Relaxed point defects in OsCa18O19 (R-3)

Each is one defect in a periodic cell, named by the atoms that it adds and removes. Nearby atoms may have rearranged, and its site needn't be the most stable one. Unless it was free, the lattice is the bulk crystal's, which may come from another functional.

O in place of one Ca atom (Ca35O39Os2, charge -2, atomic moments summing to 1.9 μB), loosely relaxed in r2SCAN:
76
Lattice="-7.3293 -4.2316 5.4929 0 8.4631 5.4929 -7.3293 4.2316 -5.4929" pbc="T T T"
Ca -5.353 4.205 -3.045
Ca -8.474 5.736 -2.786
Ca -8.19 2.389 -2.629
O -10.098 2.213 -1.38
O -7.352 4.201 -1.378
O -7.711 7.503 -1.436
O -4.227 2.882 -1.326
Os -0.186 0.156 -0.094
Ca -3.465 4.707 -0.077
Ca -8.941 0.608 -0.023
Ca -3.091 1.367 -0.008
Ca -11.998 1.934 -0.021
Ca -6.18 2.718 0.014
Ca -6.51 6.018 -0.037
Ca -9.551 7.367 -0.005
Ca -9.245 4.022 0.054
Ca -6.493 9.72 0.148
O -14.028 1.701 1.176
O -7.013 11.668 1.221
O -7.725 -0.859 1.315
O -2.041 -0.133 1.321
O -11.208 3.807 1.318
O -10.718 0.695 1.397
O -5.032 1.114 1.362
O -8.055 2.555 1.405
O -2.315 3.135 1.366
O -5.423 4.45 1.387
O -8.406 5.733 1.383
O -2.648 6.394 1.38
O -11.525 7.136 1.368
O -5.709 7.767 1.377
O -8.87 9.12 1.427
Ca -9.913 -1.206 2.408
Ca -7 0.956 2.714
Ca -4.267 2.915 2.732
Ca -13.105 3.499 2.726
Os -7.278 4.248 2.72
Ca -1.483 4.855 2.749
Ca -4.595 6.171 2.721
Ca -7.638 7.52 2.687
Ca -3.9 -0.433 2.751
Ca -10.003 2.298 2.755
Ca -10.367 5.588 2.781
Ca -10.795 8.837 2.793
Ca -4.883 9.415 2.874
O -12.337 5.2 3.922
O -9.135 4.044 4.034
O -9.48 7.378 3.996
O -8.469 -2.701 4.13
O -5.818 -0.628 4.09
O -8.868 0.704 4.102
O -3.09 1.343 4.119
O -11.93 2.029 4.117
O -6.182 2.726 4.058
O -3.399 4.66 4.125
O -6.492 5.961 4.061
O -6.909 9.356 4.122
O -0.65 6.814 4.249
O -3.78 7.908 4.185
O -13.142 8.794 4.197
Ca -7.764 -0.839 5.42
Ca -8.433 5.776 5.391
Ca -5.007 1.12 5.497
Ca -8.075 2.503 5.454
Ca -11.147 3.956 5.516
Ca -5.37 4.445 5.454
Ca -2.6 6.455 5.546
Ca -5.769 7.775 5.494
O -6.944 0.891 6.842
O -7.19 4.175 6.847
O -12.193 6.562 6.817
O -9.963 5.265 6.903
O -4.627 6.218 6.893
Ca -6.639 6.052 8.172
Ca -6.084 2.671 8.299
Ca -9.149 3.887 8.26

O in place of one Ca atom (Ca35O39Os2, charge -4), loosely relaxed in r2SCAN:
76
Lattice="-7.3293 -4.2316 5.4929 0 8.4631 5.4929 -7.3293 4.2316 -5.4929" pbc="T T T"
Ca -5.443 4.403 -2.836
Ca -8.533 5.718 -2.766
Ca -8.123 2.434 -2.723
O -10.036 2.238 -1.367
O -4.301 2.884 -1.364
O -7.709 7.523 -1.386
O -7.35 4.222 -1.349
Ca -9.328 0.322 -0.143
Ca -12.086 1.512 -0.128
Ca -6.244 2.66 0.024
Ca -3.46 4.656 -0.023
Ca -6.528 5.972 -0.012
Ca -9.587 7.304 -0.018
Ca -6.835 9.453 -0.015
Os -0.352 0.028 0.132
Ca -3.12 1.278 0.053
Ca -9.287 3.944 0.063
O -7.801 -0.834 1.321
O -11.504 7.129 1.34
O -5.655 7.796 1.32
O -8.753 9.089 1.284
O -5.084 1.1 1.391
O -14.028 1.672 1.351
O -2.366 3.112 1.413
O -11.175 3.822 1.404
O -5.425 4.441 1.399
O -8.395 5.692 1.372
O -2.645 6.417 1.382
O -6.416 11.245 1.356
O -2.098 -0.306 1.541
O -8.065 2.583 1.472
O -10.797 0.569 1.609
Ca -7.515 7.491 2.639
Ca -10.617 8.91 2.601
Ca -9.729 -1.119 2.699
Ca -7.026 0.961 2.734
Ca -13.1 3.5 2.699
Ca -4.567 6.204 2.739
Ca -4.948 9.627 2.656
Ca -3.935 -0.477 2.836
Ca -10.009 2.29 2.758
Ca -4.305 2.902 2.761
Os -7.269 4.234 2.756
Ca -1.461 4.899 2.753
Ca -10.371 5.644 2.856
Ca -13.13 7.166 3.262
O -9.113 7.137 3.919
O -12.361 5.118 4.04
O -5.852 -0.623 4.088
O -8.876 0.662 4.148
O -11.951 1.973 4.15
O -6.196 2.701 4.101
O -9.131 3.986 4.087
O -3.419 4.655 4.125
O -6.431 5.927 4.081
O -3.888 7.995 4.119
O -6.864 9.369 4.05
O -8.704 -2.633 4.183
O -3.13 1.334 4.153
O -0.755 6.721 4.212
O -11.399 8.126 4.367
Ca -8.431 5.722 5.427
Ca -5.849 7.818 5.432
Ca -7.721 -1.009 5.458
Ca -8.033 2.433 5.533
Ca -11.121 3.854 5.489
Ca -5.39 4.414 5.488
Ca -2.651 6.501 5.508
Ca -5.03 1.063 5.575
O -6.968 0.777 6.823
O -7.264 4.228 6.835
O -4.657 6.229 6.862
O -10.268 5.436 6.955
Ca -6.644 6.133 8.111
Ca -9.11 4.015 8.326
O -6.398 4.815 9.7

O in place of one Ca atom (Ca35O39Os2, charge -1, atomic moments summing to 1 μB), loosely relaxed in r2SCAN:
76
Lattice="-7.3293 -4.2316 5.4929 0 8.4631 5.4929 -7.3293 4.2316 -5.4929" pbc="T T T"
Ca -5.331 4.289 -2.962
Ca -8.472 5.754 -2.775
Ca -8.165 2.4 -2.665
O -10.067 2.21 -1.387
O -4.215 2.889 -1.359
O -7.322 4.205 -1.402
O -7.693 7.555 -1.402
Ca -3.464 4.705 -0.053
Ca -8.922 0.618 -0.022
Ca -3.098 1.359 -0.005
Ca -11.967 1.921 -0.01
Ca -6.173 2.702 0.009
Ca -9.231 4.015 0.048
Ca -6.518 5.995 -0.023
Ca -9.573 7.362 -0.002
Ca -6.681 9.527 0.05
O -13.999 1.678 1.187
O -6.882 11.604 1.176
O -7.72 -0.863 1.34
O -1.968 -0.142 1.3
O -11.189 3.796 1.318
O -10.693 0.656 1.429
O -5.015 1.108 1.363
O -8.041 2.548 1.406
O -2.307 3.131 1.367
O -5.432 4.44 1.395
O -8.41 5.725 1.39
O -2.659 6.419 1.369
O -11.535 7.139 1.375
O -5.721 7.757 1.364
O -8.835 9.125 1.387
Ca -9.766 -1.111 2.568
Ca -6.968 0.962 2.724
Ca -4.267 2.913 2.738
Ca -13.093 3.503 2.711
Os -7.286 4.245 2.734
Ca -1.501 4.868 2.737
Ca -4.62 6.175 2.73
Ca -7.642 7.511 2.705
Ca -3.876 -0.438 2.752
Ca -9.984 2.304 2.751
Ca -10.37 5.586 2.785
Ca -10.78 8.848 2.777
Ca -4.857 9.45 2.817
O -12.35 5.175 3.929
O -9.491 7.388 4.001
O -5.794 -0.637 4.096
O -8.862 0.672 4.098
O -3.073 1.34 4.114
O -11.945 1.983 4.091
O -6.181 2.727 4.068
O -9.15 4.049 4.066
O -3.416 4.666 4.121
O -6.529 5.953 4.08
O -6.891 9.366 4.097
O -8.436 -2.737 4.182
O -0.676 6.829 4.217
O -3.802 7.932 4.173
O -13.102 8.789 4.187
Os -7.444 -4.111 5.401
Ca -7.733 -0.843 5.44
Ca -8.496 5.801 5.43
Ca -4.997 1.115 5.501
Ca -8.068 2.498 5.453
Ca -11.163 3.916 5.497
Ca -5.396 4.447 5.463
Ca -2.629 6.457 5.527
Ca -5.782 7.784 5.477
O -12.413 6.601 6.674
O -6.944 0.889 6.843
O -7.256 4.207 6.852
O -4.619 6.227 6.885
O -10.158 5.383 6.973
Ca -9.181 3.933 8.234
Ca -6.6 6.056 8.177
Ca -6.086 2.666 8.312

O in place of one Ca atom (Ca35O39Os2, charge -3, atomic moments summing to 0.9 μB), loosely relaxed in r2SCAN:
76
Lattice="-7.3293 -4.2316 5.4929 0 8.4631 5.4929 -7.3293 4.2316 -5.4929" pbc="T T T"
Ca -5.426 4.414 -2.822
Ca -8.525 5.736 -2.753
Ca -8.121 2.415 -2.697
O -10.013 2.256 -1.391
O -4.305 2.883 -1.371
O -7.347 4.22 -1.358
O -7.707 7.529 -1.385
Ca -9.322 0.337 -0.137
Ca -12.045 1.612 -0.103
Ca -3.172 1.324 0.035
Ca -6.253 2.664 0.032
Ca -3.46 4.669 -0.016
Ca -6.529 5.973 -0.007
Ca -9.589 7.304 -0.019
Ca -6.835 9.43 -0.025
Os -0.301 -0.001 0.148
Ca -9.279 3.947 0.062
O -7.787 -0.86 1.337
O -14.021 1.659 1.345
O -11.507 7.116 1.336
O -5.663 7.806 1.326
O -8.743 9.1 1.281
O -6.489 11.327 1.292
O -5.077 1.099 1.389
O -2.363 3.108 1.41
O -11.182 3.787 1.381
O -5.427 4.439 1.4
O -8.397 5.69 1.372
O -2.648 6.42 1.388
O -2.052 -0.265 1.459
O -8.064 2.573 1.472
O -10.787 0.562 1.605
Ca -7.531 7.48 2.648
Ca -10.609 8.896 2.591
Ca -9.719 -1.122 2.704
Ca -7.019 0.952 2.735
Ca -13.097 3.501 2.702
Ca -4.583 6.197 2.74
Ca -4.935 9.598 2.674
Ca -3.921 -0.47 2.813
Ca -9.998 2.281 2.764
Ca -4.308 2.906 2.767
Os -7.272 4.23 2.757
Ca -1.466 4.898 2.751
Ca -10.355 5.61 2.83
Ca -13.138 7.126 3.197
O -9.168 7.152 3.919
O -12.352 5.127 4.031
O -6.865 9.368 4.045
O -5.837 -0.654 4.092
O -3.119 1.33 4.14
O -11.952 1.972 4.149
O -6.199 2.697 4.102
O -9.129 3.985 4.091
O -3.422 4.659 4.128
O -6.45 5.929 4.087
O -3.885 7.999 4.124
O -8.699 -2.667 4.224
O -8.868 0.651 4.156
O -0.742 6.729 4.222
O -11.474 8.208 4.344
Ca -8.442 5.726 5.432
Ca -5.854 7.808 5.443
Ca -7.728 -0.988 5.472
Ca -8.033 2.437 5.534
Ca -11.123 3.853 5.486
Ca -5.397 4.412 5.485
Ca -2.661 6.482 5.493
Ca -5.023 1.059 5.561
O -6.96 0.787 6.831
O -7.258 4.228 6.868
O -4.65 6.229 6.864
O -10.279 5.44 6.964
Ca -6.625 6.108 8.14
Ca -9.136 4.001 8.313
O -6.397 4.762 9.79

O in place of one Os atom (Ca36O39Os, charge -2), loosely relaxed in r2SCAN:
76
Lattice="-7.3293 -4.2316 5.4929 0 8.4631 5.4929 -7.3293 4.2316 -5.4929" pbc="T T T"
Ca -8.066 2.48 -2.802
Ca -5.473 4.469 -2.801
Ca -8.462 5.713 -2.808
O -4.268 2.916 -1.351
O -10.014 2.23 -1.332
O -7.328 4.218 -1.348
O -7.718 7.527 -1.333
Ca -8.872 0.689 -0.034
Ca -2.997 1.258 0.034
Ca -12.053 1.948 0.016
Ca -6.173 2.678 0.035
Ca -9.243 4.005 0.031
Ca -3.471 4.654 -0.015
Ca -6.561 5.987 0.036
Ca -9.63 7.336 -0.011
Ca -6.938 9.427 0.019
O -10.822 0.51 1.348
O -7.726 -0.858 1.351
O -5.036 1.099 1.384
O -8.077 2.509 1.43
O -2.342 3.068 1.358
O -11.172 3.819 1.387
O -5.458 4.431 1.434
O -8.437 5.731 1.433
O -2.711 6.444 1.376
O -11.557 7.103 1.361
O -5.76 7.758 1.393
O -8.828 9.097 1.374
O -2.102 -0.298 1.541
O -13.817 1.934 1.538
O -6.066 11.019 1.494
Ca -9.757 -0.985 2.628
Ca -1.548 4.826 2.721
Ca -10.749 8.917 2.715
Ca -3.906 -0.48 2.808
Ca -6.976 0.914 2.764
Ca -10.013 2.294 2.752
Ca -4.293 2.876 2.755
Ca -13.107 3.602 2.808
Os -7.325 4.223 2.761
Ca -10.368 5.573 2.766
Ca -4.643 6.185 2.77
Ca -7.679 7.521 2.755
Ca -4.969 9.549 2.795
O -8.73 -2.37 3.837
O -0.813 6.465 4.015
O -12.535 8.694 4.006
O -5.846 -0.677 4.148
O -8.903 0.704 4.114
O -6.219 2.709 4.09
O -9.188 4.024 4.092
O -3.489 4.633 4.13
O -12.308 5.359 4.148
O -6.573 5.94 4.093
O -9.6 7.346 4.129
O -3.111 1.337 4.154
O -11.929 2.012 4.165
O -3.833 7.976 4.152
O -6.933 9.327 4.15
O -8.042 -3.335 4.717
Ca -7.708 -1.007 5.521
Ca -5.03 1.102 5.53
Ca -8.095 2.452 5.484
Ca -11.174 3.796 5.538
Ca -5.417 4.44 5.486
Ca -8.476 5.776 5.492
Ca -2.599 6.489 5.507
Ca -11.661 7.171 5.48
Ca -5.779 7.773 5.53
O -6.948 0.888 6.845
O -10.405 5.569 6.846
O -7.337 4.224 6.888
O -4.663 6.211 6.862
Ca -6.196 2.712 8.332
Ca -9.192 3.966 8.337
Ca -6.574 5.939 8.33

O in place of one Os atom (Ca36O39Os, charge -4), loosely relaxed in r2SCAN:
76
Lattice="-7.3293 -4.2316 5.4929 0 8.4631 5.4929 -7.3293 4.2316 -5.4929" pbc="T T T"
Ca -8.478 5.494 -3.13
Ca -5.462 4.468 -2.8
Ca -7.998 2.367 -2.706
O -4.286 2.936 -1.365
O -7.299 4.195 -1.344
O -7.683 7.572 -1.324
O -10.06 2.172 -1.204
Ca -9.612 7.359 -0.066
Ca -8.877 0.677 -0.02
Ca -3.192 1.354 0.005
Ca -12.052 1.955 0.017
Ca -9.261 4.022 -0.029
Ca -3.463 4.687 -0.018
Ca -6.567 6 -0.013
Ca -6.918 9.429 0
O -1.225 0.68 0.123
Ca -6.2 2.694 0.07
O -7.674 -0.791 1.234
O -10.838 0.519 1.332
O -11.527 7.129 1.347
O -5.085 1.101 1.425
O -8.092 2.523 1.429
O -2.424 3.122 1.362
O -11.167 3.853 1.383
O -5.469 4.451 1.429
O -8.428 5.728 1.402
O -2.71 6.442 1.356
O -5.744 7.755 1.383
O -8.772 9.063 1.366
O -13.732 1.929 1.546
O -6.056 11.016 1.49
O -2.189 -0.658 1.956
Ca -9.76 -0.986 2.623
Ca -10.03 2.314 2.733
Ca -1.52 4.822 2.698
Ca -10.354 5.591 2.744
Ca -7.665 7.488 2.74
Ca -10.713 8.986 2.674
Ca -7.023 0.887 2.791
Ca -4.289 2.888 2.763
Ca -13.134 3.622 2.787
Os -7.327 4.228 2.751
Ca -4.579 6.206 2.768
Ca -4.943 9.542 2.754
Ca -4.006 -0.472 2.89
O -8.451 -2.311 3.48
O -0.742 6.479 3.995
O -12.554 8.737 3.957
O -8.956 0.742 4.085
O -6.235 2.71 4.081
O -9.186 4.037 4.089
O -3.471 4.632 4.095
O -12.281 5.376 4.129
O -6.559 5.933 4.074
O -9.598 7.356 4.105
O -3.855 8 4.124
O -5.871 -0.677 4.181
O -3.167 1.346 4.164
O -11.932 2.035 4.157
O -6.895 9.306 4.155
Ca -7.798 -1.387 5.395
Ca -5.374 4.452 5.45
Ca -5.075 1.099 5.544
Ca -8.1 2.437 5.507
Ca -11.148 3.805 5.536
Ca -8.473 5.78 5.519
Ca -11.676 7.199 5.454
Ca -5.76 7.777 5.49
Ca -2.429 6.729 5.576
O -7.288 4.212 6.829
O -10.447 5.604 6.791
O -4.632 6.233 6.785
O -6.924 0.945 6.882
Ca -6.498 6 8.175
Ca -6.169 2.727 8.291
Ca -9.06 4.113 8.543

O in place of one Os atom (Ca36O39Os, charge -3, atomic moments summing to 0.9 μB), loosely relaxed in r2SCAN:
76
Lattice="-7.3293 -4.2316 5.4929 0 8.4631 5.4929 -7.3293 4.2316 -5.4929" pbc="T T T"
Ca -8.45 5.645 -2.959
Ca -8.049 2.443 -2.766
Ca -5.456 4.465 -2.81
O -4.273 2.92 -1.355
O -7.317 4.219 -1.361
O -7.706 7.538 -1.35
O -10.03 2.209 -1.291
Ca -8.876 0.681 -0.026
Ca -3.08 1.31 0
Ca -12.04 1.955 0.013
Ca -6.185 2.689 0.04
Ca -9.247 4.022 0
Ca -3.466 4.671 -0.02
Ca -6.563 5.999 0.003
Ca -9.621 7.354 -0.048
Ca -6.927 9.438 0
O -1.052 0.532 0.064
O -7.703 -0.836 1.301
O -10.817 0.505 1.341
O -5.068 1.107 1.395
O -8.084 2.519 1.42
O -2.382 3.099 1.361
O -11.16 3.839 1.378
O -5.465 4.444 1.423
O -8.431 5.739 1.412
O -2.711 6.45 1.359
O -11.544 7.12 1.35
O -5.757 7.763 1.377
O -8.809 9.1 1.358
O -13.74 1.955 1.543
O -6.059 11.012 1.491
O -2.168 -0.433 1.739
Ca -9.719 -1.027 2.654
Ca -10.018 2.293 2.739
Os -7.326 4.231 2.748
Ca -1.535 4.829 2.697
Ca -10.357 5.582 2.748
Ca -7.676 7.519 2.737
Ca -10.747 8.949 2.689
Ca -3.965 -0.474 2.845
Ca -6.998 0.914 2.773
Ca -4.288 2.886 2.75
Ca -13.11 3.626 2.797
Ca -4.615 6.197 2.76
Ca -4.96 9.549 2.771
O -8.548 -2.405 3.742
O -0.773 6.465 3.975
O -12.563 8.726 3.981
O -8.918 0.718 4.106
O -6.224 2.717 4.078
O -9.186 4.028 4.081
O -3.478 4.645 4.112
O -12.291 5.379 4.135
O -6.569 5.945 4.074
O -9.604 7.357 4.109
O -3.858 7.983 4.129
O -6.928 9.327 4.143
O -5.855 -0.667 4.162
O -3.131 1.349 4.153
O -11.926 2.024 4.157
Ca -7.742 -1.177 5.471
Ca -5.051 1.106 5.531
Ca -8.094 2.444 5.49
Ca -11.16 3.802 5.529
Ca -5.395 4.454 5.463
Ca -8.476 5.776 5.485
Ca -2.516 6.605 5.515
Ca -11.667 7.188 5.473
Ca -5.771 7.783 5.505
O -6.938 0.906 6.846
O -7.316 4.223 6.847
O -10.414 5.574 6.821
O -4.653 6.228 6.825
Ca -6.185 2.723 8.299
Ca -6.563 5.983 8.252
Ca -9.136 4.037 8.413

Ca in place of one O atom (Ca37O37Os2, charge +2, atomic moments summing to 1.5 μB), loosely relaxed in r2SCAN:
76
Lattice="-7.3293 -4.2316 5.4929 0 8.4631 5.4929 -7.3293 4.2316 -5.4929" pbc="T T T"
Ca -5.37 4.386 -2.691
Ca -8.598 5.75 -2.681
Ca -8.092 2.28 -2.565
O -9.965 2.256 -1.369
O -4.25 2.919 -1.353
O -7.322 4.216 -1.372
O -7.7 7.534 -1.414
Ca -8.822 0.653 0.003
Ca -3.059 1.365 -0.021
Ca -11.629 2.095 -0.041
Ca -3.533 4.729 0.016
Ca -6.557 5.98 0.033
Ca -9.641 7.327 0.003
Ca -6.918 9.267 0.05
Ca -6.167 2.685 0.065
Ca -9.173 4.051 0.066
Os -7.633 12.003 0.65
O -7.706 -0.825 1.324
O -10.833 0.515 1.35
O -2.117 -0.209 1.401
O -5.023 1.107 1.399
O -8.085 2.516 1.415
O -2.297 3.143 1.38
O -11.207 3.813 1.381
O -5.455 4.445 1.424
O -8.425 5.735 1.428
O -2.677 6.474 1.386
O -11.569 7.112 1.357
O -5.742 7.755 1.379
O -8.841 9.032 1.383
O -6.028 11.012 1.397
Ca -9.691 -1.044 2.671
Ca -6.969 0.992 2.727
Os -7.32 4.229 2.749
Ca -10.742 8.889 2.674
Ca -3.91 -0.438 2.765
Ca -10.003 2.317 2.758
Ca -4.292 2.916 2.753
Ca -13.068 3.685 2.838
Ca -1.552 4.923 2.784
Ca -10.357 5.588 2.75
Ca -4.644 6.199 2.755
Ca -7.672 7.481 2.753
Ca -4.95 9.527 2.768
O -8.57 -2.464 3.985
O -12.564 8.782 3.983
O -8.939 0.79 4.09
O -3.124 1.31 4.148
O -11.986 2.024 4.089
O -6.214 2.709 4.084
O -9.194 4.055 4.068
O -3.452 4.651 4.127
O -12.327 5.366 4.126
O -6.561 5.93 4.079
O -9.617 7.375 4.122
O -3.819 8.002 4.124
O -6.887 9.307 4.158
O -5.876 -0.779 4.254
O -0.727 6.719 4.281
Ca -6.793 -2.928 5.042
Ca -7.931 -0.54 5.446
Ca -5.413 4.431 5.431
Ca -8.479 5.797 5.428
Ca -11.576 7.175 5.45
Ca -5.034 1.135 5.52
Ca -8.1 2.577 5.467
Ca -11.159 3.812 5.523
Ca -2.741 6.415 5.508
Ca -5.741 7.813 5.456
O -10.393 5.589 6.842
O -4.627 6.248 6.825
O -6.954 0.922 6.903
O -7.322 4.257 6.877
Ca -6.549 6.104 7.965
Ca -6.149 2.748 8.287
Ca -9.232 4.06 8.284

Ca in place of one O atom (Ca37O37Os2, charge +4), loosely relaxed in r2SCAN:
76
Lattice="-7.3293 -4.2316 5.4929 0 8.4631 5.4929 -7.3293 4.2316 -5.4929" pbc="T T T"
Ca -8.097 2.271 -2.568
Ca -5.33 4.41 -2.636
Ca -8.594 5.782 -2.637
O -9.945 2.258 -1.376
O -4.247 2.92 -1.357
O -7.313 4.23 -1.417
O -7.707 7.54 -1.413
Ca -8.817 0.637 0.023
Ca -3.074 1.385 -0.024
Ca -11.586 2.109 -0.05
Ca -3.533 4.742 0.023
Ca -6.551 5.971 0.046
Ca -9.664 7.314 0.02
Ca -6.16 2.676 0.066
Ca -9.165 4.054 0.073
Ca -6.93 9.159 0.057
Os -7.686 11.855 0.495
O -7.702 -0.835 1.336
O -1.932 -0.263 1.428
O -10.866 0.51 1.362
O -4.984 1.09 1.395
O -8.07 2.527 1.415
O -2.258 3.121 1.374
O -11.208 3.815 1.383
O -5.464 4.44 1.428
O -8.418 5.729 1.432
O -2.672 6.474 1.388
O -11.575 7.117 1.356
O -5.742 7.774 1.388
O -8.859 9.033 1.377
O -6.175 11.12 1.428
Ca -9.672 -1.047 2.678
Ca -6.965 0.986 2.719
Os -7.317 4.231 2.742
Ca -1.559 4.899 2.744
Ca -10.356 5.591 2.749
Ca -4.647 6.202 2.749
Ca -10.76 8.884 2.693
Ca -3.907 -0.452 2.771
Ca -9.998 2.323 2.76
Ca -4.295 2.908 2.75
Ca -13.055 3.717 2.846
Ca -7.682 7.476 2.763
Ca -4.965 9.525 2.789
O -8.56 -2.489 4.019
O -12.591 8.772 4.026
O -8.949 0.791 4.086
O -3.105 1.301 4.127
O -11.993 2.033 4.096
O -6.22 2.713 4.065
O -9.175 4.067 4.052
O -3.442 4.643 4.111
O -6.57 5.921 4.068
O -9.63 7.384 4.126
O -3.801 8.008 4.141
O -12.363 5.389 4.155
O -6.895 9.317 4.156
O -5.861 -0.799 4.267
O -0.691 6.847 4.271
Ca -6.783 -2.898 5.107
Ca -7.922 -0.503 5.416
Ca -5.429 4.419 5.416
Ca -8.486 5.807 5.427
Ca -5.028 1.13 5.514
Ca -8.099 2.589 5.457
Ca -11.159 3.81 5.516
Ca -2.823 6.334 5.5
Ca -11.547 7.173 5.452
Ca -5.753 7.815 5.457
O -4.624 6.254 6.837
O -6.953 0.924 6.906
O -7.328 4.267 6.864
O -10.434 5.601 6.852
Ca -6.551 6.093 7.98
Ca -6.123 2.764 8.232
Ca -9.252 4.092 8.232

Ca in place of one O atom (Ca37O37Os2, charge -2), loosely relaxed in r2SCAN:
76
Lattice="-7.3293 -4.2316 5.4929 0 8.4631 5.4929 -7.3293 4.2316 -5.4929" pbc="T T T"
Os -7.609 3.566 -4.503
Ca -5.497 4.414 -2.741
Ca -8.48 5.674 -2.749
Ca -8.087 2.289 -2.465
O -7.708 7.54 -1.362
O -10.003 2.266 -1.306
O -4.246 2.915 -1.334
O -7.306 4.225 -1.172
Ca -8.849 0.662 0.022
Ca -2.978 1.319 -0.016
Ca -11.776 2.113 0.008
Ca -3.528 4.716 -0.025
Ca -9.616 7.341 -0.024
Ca -6.969 9.444 0.02
Ca -6.141 2.694 0.089
Ca -9.195 4.063 0.089
Ca -6.552 6.027 0.052
O -7.698 -0.828 1.315
O -10.781 0.529 1.346
O -2.366 3.143 1.321
O -2.724 6.474 1.319
O -11.557 7.124 1.337
O -5.044 1.114 1.406
O -8.087 2.524 1.438
O -11.153 3.87 1.395
O -5.738 7.763 1.407
O -8.849 8.977 1.409
O -2.24 -0.208 1.477
O -5.446 4.451 1.455
O -8.423 5.751 1.46
O -5.928 10.924 1.504
Ca -9.727 -1.047 2.672
Ca -6.971 0.98 2.737
Ca -4.256 2.886 2.741
Ca -1.549 4.845 2.703
Ca -10.74 8.923 2.668
Ca -3.909 -0.436 2.785
Ca -10.032 2.314 2.761
Ca -13.13 3.639 2.783
Os -7.317 4.238 2.763
Ca -10.376 5.622 2.759
Ca -4.61 6.199 2.759
Ca -7.654 7.511 2.75
Ca -4.922 9.532 2.79
O -8.594 -2.438 3.901
O -0.825 6.517 3.862
O -12.516 8.8 3.913
O -5.857 -0.676 4.12
O -8.927 0.786 4.087
O -11.967 2.062 4.134
O -6.203 2.724 4.077
O -9.204 4.071 4.066
O -3.461 4.629 4.102
O -12.319 5.395 4.103
O -6.548 5.945 4.082
O -9.602 7.392 4.127
O -3.807 7.984 4.115
O -3.119 1.33 4.163
O -6.861 9.278 4.208
Ca -6.901 -3.182 5.054
Ca -7.835 -0.651 5.446
Ca -5.38 4.45 5.435
Ca -8.485 5.812 5.437
Ca -5.025 1.14 5.514
Ca -8.107 2.561 5.457
Ca -11.204 3.842 5.516
Ca -2.575 6.481 5.484
Ca -11.672 7.215 5.466
Ca -5.701 7.81 5.481
O -6.949 0.986 6.803
O -7.311 4.293 6.83
O -10.374 5.583 6.82
O -4.619 6.235 6.806
Ca -6.535 6.122 8.023
Ca -6.193 2.733 8.271
Ca -9.208 4.009 8.264

Ca in place of one O atom (Ca37O37Os2, charge -4), loosely relaxed in r2SCAN:
76
Lattice="-7.3293 -4.2316 5.4929 0 8.4631 5.4929 -7.3293 4.2316 -5.4929" pbc="T T T"
Ca -7.398 4.302 -4.327
Ca -5.236 4.479 -2.575
Ca -8.13 2.297 -2.55
Ca -8.593 5.936 -2.536
O -10.033 2.235 -1.274
O -4.214 2.901 -1.292
O -7.712 7.593 -1.265
Ca -3.032 1.31 0.015
Ca -3.279 4.705 -0.041
Ca -6.932 9.5 0.017
Ca -8.918 0.658 0.07
Ca -12.044 1.989 0.056
Ca -9.621 7.388 0.064
Ca -6.114 2.769 0.195
Ca -9.259 4.017 0.157
Ca -6.487 5.949 0.217
O -4.94 4.509 1.217
O -11.506 7.137 1.326
O -7.731 -0.884 1.361
O -10.847 0.51 1.407
O -5.028 1.101 1.408
O -8.114 2.456 1.397
O -2.255 3.038 1.4
O -11.213 3.833 1.402
O -8.49 5.795 1.414
O -2.664 6.465 1.425
O -8.835 9.159 1.421
O -5.841 7.786 1.509
O -2.161 -0.239 1.597
O -13.83 1.985 1.583
O -6.114 11.034 1.763
Os -7.421 4.216 2.621
Ca -9.674 -1.072 2.694
Ca -6.962 0.95 2.75
Ca -4.316 2.954 2.73
Ca -1.571 4.871 2.707
Ca -10.764 8.924 2.721
Ca -3.928 -0.478 2.838
Ca -9.957 2.391 2.845
Ca -4.632 6.155 2.76
Ca -7.71 7.488 2.804
Ca -13.097 3.578 2.873
Ca -10.313 5.481 2.864
Ca -4.984 9.549 2.888
O -8.676 -2.426 4.038
O -6.222 2.723 4.046
O -0.98 6.464 4.013
O -12.472 8.86 4.004
O -5.821 -0.638 4.15
O -8.812 0.728 4.06
O -3.481 4.639 4.146
O -12.291 5.279 4.135
O -6.603 5.937 4.062
O -9.656 7.365 4.141
O -3.133 1.372 4.197
O -11.941 2.008 4.189
O -3.869 7.976 4.188
O -6.971 9.299 4.243
O -9.6 3.988 4.466
Ca -8.136 2.547 5.412
Ca -5.438 4.467 5.42
Ca -7.696 -0.949 5.482
Ca -5.026 1.11 5.486
Ca -8.546 5.731 5.454
Ca -2.658 6.517 5.528
Ca -11.726 7.151 5.487
Ca -5.803 7.768 5.541
Ca -11.306 3.783 5.668
O -7.312 4.246 6.717
O -6.98 0.855 6.794
O -4.65 6.223 6.845
O -10.472 5.608 6.925
Ca -6.05 2.508 8.007
Ca -9.212 4.026 8.281
Ca -6.616 5.962 8.268
Os -6.967 3.751 9.94
